Relaxed surfaces of Pr (Fm-3m)

Miller indices refer to the conventional cell with roughly a = 5.3 Å. A slab's termination, or an adsorbate's site, needn't be the most stable one. Unless it was free, the lattice is the bulk crystal's, which may come from another functional.

A (100) slab (Pr6), relaxed in r2SCAN:
6
Lattice="3.7289 0 0 0 3.7289 0 0 0 28.7436" pbc="T T F"
Pr 0 0 7.941
Pr 1.864 1.864 10.426
Pr 0 0 13.08
Pr 1.864 1.864 15.663
Pr 0 0 18.318
Pr 1.864 1.864 20.803

A (111) slab (Pr5), relaxed in r2SCAN:
5
Lattice="3.7289 0 0 -1.8644 3.2293 0 0 0 27.7385" pbc="T T F"
Pr 0 0 7.865
Pr 0 2.153 10.779
Pr 1.864 1.076 13.869
Pr 0 0 16.96
Pr 0 2.153 19.873

A (311) slab (Pr20), relaxed in r2SCAN:
20
Lattice="3.7289 0 0 0 12.3673 0 0 0 31.46" pbc="T T F"
Pr 0 12.297 8.152
Pr 1.864 9.486 9.321
Pr 0 3.286 9.474
Pr 1.864 0.565 11.043
Pr 0 6.711 11.079
Pr 0 10.047 12.421
Pr 1.864 3.934 12.56
Pr 0 1.126 14.175
Pr 1.864 7.294 14.153
Pr 1.864 10.693 15.661
Pr 0 4.485 15.799
Pr 1.864 1.684 17.285
Pr 0 7.885 17.307
Pr 0 11.244 18.9
Pr 1.864 5.131 19.039
Pr 0 2.246 20.417
Pr 1.864 8.467 20.381
Pr 1.864 11.892 21.986
Pr 0 5.692 22.139
Pr 1.864 2.881 23.308

A (331) slab (Pr26), relaxed in r2SCAN:
26
Lattice="3.7289 0 0 0 16.2538 0 0 0 31.2875" pbc="T T F"
Pr 0 15.902 8.055
Pr 1.864 2.758 8.966
Pr 0 11.126 9.153
Pr 0 6.146 10.046
Pr 1.864 14.023 10.456
Pr 0 0.843 11.391
Pr 1.864 9.032 11.543
Pr 1.864 3.969 12.376
Pr 0 11.903 12.72
Pr 0 6.828 13.739
Pr 1.864 14.924 13.924
Pr 0 1.775 14.942
Pr 1.864 9.792 15.114
Pr 1.864 4.75 16.174
Pr 0 12.768 16.346
Pr 1.864 15.873 17.363
Pr 0 7.715 17.548
Pr 0 2.64 18.568
Pr 1.864 10.574 18.911
Pr 1.864 5.511 19.744
Pr 0 13.7 19.896
Pr 1.864 0.52 20.832
Pr 0 8.397 21.241
Pr 0 3.417 22.135
Pr 1.864 11.784 22.322
Pr 0 14.894 23.233

A (111) slab (Pr4), relaxed in RPBE:
4
Lattice="3.781 0 0 -1.8905 3.2745 0 0 0 24.8215" pbc="T T F"
Pr 0 0 7.897
Pr 0 2.183 10.812
Pr 1.891 1.091 14.009
Pr 0 0 16.924

A (111) slab with H added as an adsorbate (HPr12), relaxed in RPBE with the first 6 atoms held:
13
Lattice="0 6.5489 0 -5.6715 3.2745 0 0 0 24.8215" pbc="T T F"
Pr 0 0 6.647
Pr -1.891 3.274 6.647
Pr -3.781 6.549 6.647
Pr -3.781 2.183 9.562
Pr 0 2.183 9.562
Pr -1.891 5.457 9.562
Pr -1.891 1.091 12.7
Pr -3.781 4.366 12.729
Pr 0 4.366 12.729
Pr -0.094 0.054 15.724
Pr -1.891 3.166 15.724
Pr -3.687 6.603 15.724
H -1.891 1.091 16.935

A (111) slab with H added as an adsorbate (HPr12), relaxed in RPBE with the first 6 atoms held:
13
Lattice="0 6.5489 0 -5.6715 3.2745 0 0 0 24.8215" pbc="T T F"
Pr 0 0 6.647
Pr -1.891 3.274 6.647
Pr -3.781 6.549 6.647
Pr -3.781 2.183 9.562
Pr 0 2.183 9.562
Pr -1.891 5.457 9.562
Pr -3.78 4.365 12.724
Pr 0 4.367 12.724
Pr -1.891 7.64 12.724
Pr 0 0.076 15.69
Pr -1.825 3.236 15.69
Pr -3.847 6.511 15.69
H 0 2.183 16.891

A (111) slab with O added as an adsorbate (OPr12), relaxed in RPBE with the first 6 atoms held:
13
Lattice="0 6.5489 0 -5.6715 3.2745 0 0 0 24.8215" pbc="T T F"
Pr 0 0 6.647
Pr -1.891 3.274 6.647
Pr -3.781 6.549 6.647
Pr -3.781 2.183 9.562
Pr 0 2.183 9.562
Pr -1.891 5.457 9.562
Pr -1.874 1.082 12.699
Pr -3.781 4.385 12.699
Pr -0.016 4.356 12.699
Pr -5.606 3.237 15.812
Pr -1.956 3.237 15.812
Pr -3.781 6.624 15.812
O -3.781 2.183 16.71

A (100) slab (Pr4), relaxed in RPBE:
4
Lattice="3.781 0 0 0 3.781 0 0 0 23.5807" pbc="T T F"
Pr 0 0 7.927
Pr 1.891 1.891 10.431
Pr 0 0 13.15
Pr 1.891 1.891 15.654

A (100) slab with H added as an adsorbate (HPr16), relaxed in RPBE with the first 8 atoms held:
17
Lattice="7.562 0 0 0 7.562 0 0 0 23.5807" pbc="T T F"
Pr 0 0 6.677
Pr 3.781 0 6.677
Pr 0 3.781 6.677
Pr 3.781 3.781 6.677
Pr 1.891 1.891 9.181
Pr 5.672 1.891 9.181
Pr 1.891 5.672 9.181
Pr 5.672 5.672 9.181
Pr 0 0 11.943
Pr 3.781 0 11.889
Pr 0 3.781 11.889
Pr 3.781 3.781 11.884
H 0 0 14.406
Pr 1.881 1.881 14.407
Pr 5.681 1.881 14.407
Pr 1.881 5.681 14.407
Pr 5.681 5.681 14.407

A (100) slab with H added as an adsorbate (HPr16), relaxed in RPBE with the first 8 atoms held:
17
Lattice="7.562 0 0 0 7.562 0 0 0 23.5807" pbc="T T F"
Pr 0 0 6.677
Pr 3.781 0 6.677
Pr 0 3.781 6.677
Pr 3.781 3.781 6.677
Pr 1.891 1.891 9.181
Pr 5.672 1.891 9.181
Pr 1.891 5.672 9.181
Pr 5.672 5.672 9.181
Pr 0.007 0 11.875
Pr 3.774 0 11.875
Pr 3.808 3.781 11.875
Pr 7.535 3.781 11.875
Pr 5.672 1.895 14.351
Pr 5.672 5.667 14.351
Pr 1.891 1.76 14.555
Pr 1.891 5.802 14.555
H 1.891 0 16.016

A (100) slab with O added as an adsorbate (OPr16), relaxed in RPBE with the first 8 atoms held:
17
Lattice="7.562 0 0 0 7.562 0 0 0 23.5807" pbc="T T F"
Pr 0 0 6.677
Pr 3.781 0 6.677
Pr 0 3.781 6.677
Pr 3.781 3.781 6.677
Pr 1.891 1.891 9.181
Pr 5.672 1.891 9.181
Pr 1.891 5.672 9.181
Pr 5.672 5.672 9.181
Pr 0 0 11.919
Pr 3.781 0 11.882
Pr 0 3.781 11.882
Pr 3.781 3.781 11.91
Pr 1.773 1.773 14.458
Pr 5.789 1.773 14.458
Pr 1.773 5.789 14.458
Pr 5.789 5.789 14.458
O 0 0 14.645
